Relaxed structures: Ca2Pt7GaP3

One point defect at a time was put into Ca2Pt7GaP3: Ga-on-Pt antisite (site 1 of 4); O interstitial. The perfect cell has 26 atoms. Its lattice was held, and the atoms relaxed.

Ca2Pt7GaP3 (I-4m2), relaxed in r2SCAN+D3(BJ)-ATM:
{"group": "I-4m2", "cell": {"a": 3.994, "c": 27.067}, "sites": [["Ca", "4e", 0, 0, 0.3335], ["Ga", "2b", 0, 0, 0.5], ["P", "2d", 0, 0.5, 0.75], ["P", "4e", 0, 0, 0.1225], ["Pt", "2a", 0, 0, 0], ["Pt", "4e", 0, 0, 0.2065], ["Pt", "4f", 0, 0.5, 0.0745], ["Pt", "4f", 0, 0.5, 0.5724]]}

A neutral Ga-on-Pt antisite (site 1 of 4) in Ca2Pt7GaP3 (I-4m2), 26-atom cell, relaxed in r2SCAN:
{"group": "C222", "cell": {"a": 5.665, "b": 27.142, "c": 5.665}, "sites": [["Ca", "4g", 0, 0.3343, 0], ["Ca", "4h", 0, 0.1656, 0.5], ["Ga", "2b", 0, 0.5, 0], ["Ga", "2c", 0, 0.5, 0.5], ["Ga", "2d", 0, 0, 0.5], ["P", "4g", 0, 0.1245, 0], ["P", "4h", 0, 0.3785, 0.5], ["P", "4k", 0.25, 0.25, 0.7462], ["Pt", "2a", 0, 0, 0], ["Pt", "4g", 0, 0.2079, 0], ["Pt", "4h", 0, 0.2943, 0.5], ["Pt", "8l", 0.2378, 0.4352, 0.7375], ["Pt", "8l", 0.2416, 0.0774, 0.2411]]}

A neutral Ga-on-Pt antisite (site 1 of 4) in Ca2Pt7GaP3 (I-4m2), 26-atom cell, relaxed in PBEsol:
{"group": "C222", "cell": {"a": 5.633, "b": 26.998, "c": 5.633}, "sites": [["Ca", "4g", 0, 0.3345, 0], ["Ca", "4h", 0, 0.1654, 0.5], ["Ga", "2b", 0, 0.5, 0], ["Ga", "2c", 0, 0.5, 0.5], ["Ga", "2d", 0, 0, 0.5], ["P", "4g", 0, 0.1244, 0], ["P", "4h", 0, 0.378, 0.5], ["P", "4k", 0.25, 0.25, 0.7466], ["Pt", "2a", 0, 0, 0], ["Pt", "4g", 0, 0.2083, 0], ["Pt", "4h", 0, 0.2936, 0.5], ["Pt", "8l", 0.2412, 0.4332, 0.7407], ["Pt", "8l", 0.2434, 0.0763, 0.2428]]}

A neutral Ga-on-Pt antisite (site 1 of 4) in Ca2Pt7GaP3 (I-4m2), 26-atom cell, relaxed in r2SCAN+D3(BJ)-ATM:
{"group": "C222", "cell": {"a": 5.648, "b": 27.067, "c": 5.648}, "sites": [["Ca", "4g", 0, 0.3344, 0], ["Ca", "4h", 0, 0.1655, 0.5], ["Ga", "2b", 0, 0.5, 0], ["Ga", "2c", 0, 0.5, 0.5], ["Ga", "2d", 0, 0, 0.5], ["P", "4g", 0, 0.1245, 0], ["P", "4h", 0, 0.3783, 0.5], ["P", "4k", 0.25, 0.25, 0.7463], ["Pt", "2a", 0, 0, 0], ["Pt", "4g", 0, 0.208, 0], ["Pt", "4h", 0, 0.2942, 0.5], ["Pt", "8l", 0.2385, 0.4348, 0.7381], ["Pt", "8l", 0.2421, 0.0771, 0.2416]]}

A neutral O interstitial in Ca2Pt7GaP3 (I-4m2), 26-atom cell, relaxed in r2SCAN:
27
Lattice="4.0055 -4.0055 0 -4.0055 -4.0055 0.0001 -2.0026 2.003 -13.5712" pbc="T T T"
Pt -2.006 0.093 -11.921
Pt -4.048 -1.945 -11.56
Pt 0.049 -1.939 -11.634
Pt -1.989 -3.947 -11.389
P -1.986 -1.813 -10.592
P -2.009 -5.983 -10.207
O -1.964 -1.332 -9.11
Ca 0.102 -4.042 -9.002
Ca -0.066 -0.007 -9.011
Pt 2.009 -2.014 -7.879
Pt -2.006 -3.292 -6.915
P -0.049 -2.073 -6.753
P -3.962 -2.072 -6.716
Pt 0.27 -4.071 -5.584
Pt -0.258 -0.094 -5.575
Ca -1.996 -5.846 -4.533
Ca -2.003 -2.084 -4.324
P 0.081 -3.958 -3.304
P -0.092 0.01 -3.294
Pt -0.014 -5.967 -2.074
Pt -2.017 -3.995 -2.065
Pt 1.989 -3.954 -1.88
Pt -0.022 -1.969 -1.84
Pt 0.066 -7.735 -0.006
Ga -1.978 -5.965 -0.027
Ga 1.961 -5.955 -0.044
Pt -0.089 -4.167 0.001

A neutral O interstitial in Ca2Pt7GaP3 (I-4m2), 26-atom cell, relaxed in PBEsol (doubtful: a reported test of magnetic order or of stability may not show what is said of it):
27
Lattice="3.9833 -3.9833 0 -3.9833 -3.9833 0.0001 -1.9915 1.9918 -13.4989" pbc="T T T"
Pt -2 0.096 -11.804
Pt 0.044 -1.929 -11.583
Pt -4.025 -1.94 -11.482
Pt -1.978 -3.939 -11.346
P -1.972 -1.824 -10.508
P 1.98 -1.985 -10.132
O -1.941 -1.369 -9.009
Ca -0.061 -0.015 -8.958
Ca 0.101 -4.034 -8.947
Pt 1.992 -2.026 -7.809
Pt -1.994 -3.37 -6.826
P -3.889 -2.042 -6.697
P -0.103 -2.043 -6.726
Pt 0.382 -4.017 -5.597
Pt -0.372 -0.056 -5.591
Ca -1.984 -5.731 -4.537
Ca -1.992 -2.081 -4.297
P 0.101 -3.921 -3.314
P -0.11 0.024 -3.306
Pt -0.02 -5.927 -2.066
Pt -2.005 -3.959 -2.067
Pt 1.978 -3.933 -1.853
Pt -0.012 -1.951 -1.868
Pt 0.082 -7.716 -0.011
Ga -1.979 -5.927 -0.021
Ga 1.963 -5.925 -0.043
Pt -0.109 -4.116 -0.002

A neutral O interstitial in Ca2Pt7GaP3 (I-4m2), 26-atom cell, relaxed in r2SCAN+D3(BJ)-ATM:
27
Lattice="3.9938 -3.9938 0 -3.9938 -3.9938 0.0001 -1.9967 1.9971 -13.5335" pbc="T T T"
Pt -2.002 0.094 -11.868
Pt 0.045 -1.933 -11.603
Pt -4.035 -1.941 -11.52
Pt -1.983 -3.939 -11.357
P -1.98 -1.814 -10.548
P -2.005 -5.974 -10.173
O -1.955 -1.34 -9.066
Ca 0.099 -4.034 -8.976
Ca -0.062 -0.008 -8.985
Pt 2.002 -2.017 -7.852
Pt -2 -3.311 -6.883
P -3.936 -2.061 -6.705
P -0.064 -2.061 -6.739
Pt 0.304 -4.05 -5.58
Pt -0.292 -0.083 -5.573
Ca -1.99 -5.803 -4.53
Ca -1.997 -2.082 -4.313
P 0.089 -3.941 -3.304
P -0.098 0.014 -3.295
Pt -0.016 -5.948 -2.07
Pt -2.01 -3.979 -2.066
Pt 1.984 -3.943 -1.869
Pt -0.019 -1.962 -1.848
Pt 0.071 -7.719 -0.007
Ga -1.977 -5.946 -0.025
Ga 1.961 -5.938 -0.044
Pt -0.096 -4.146 0.001
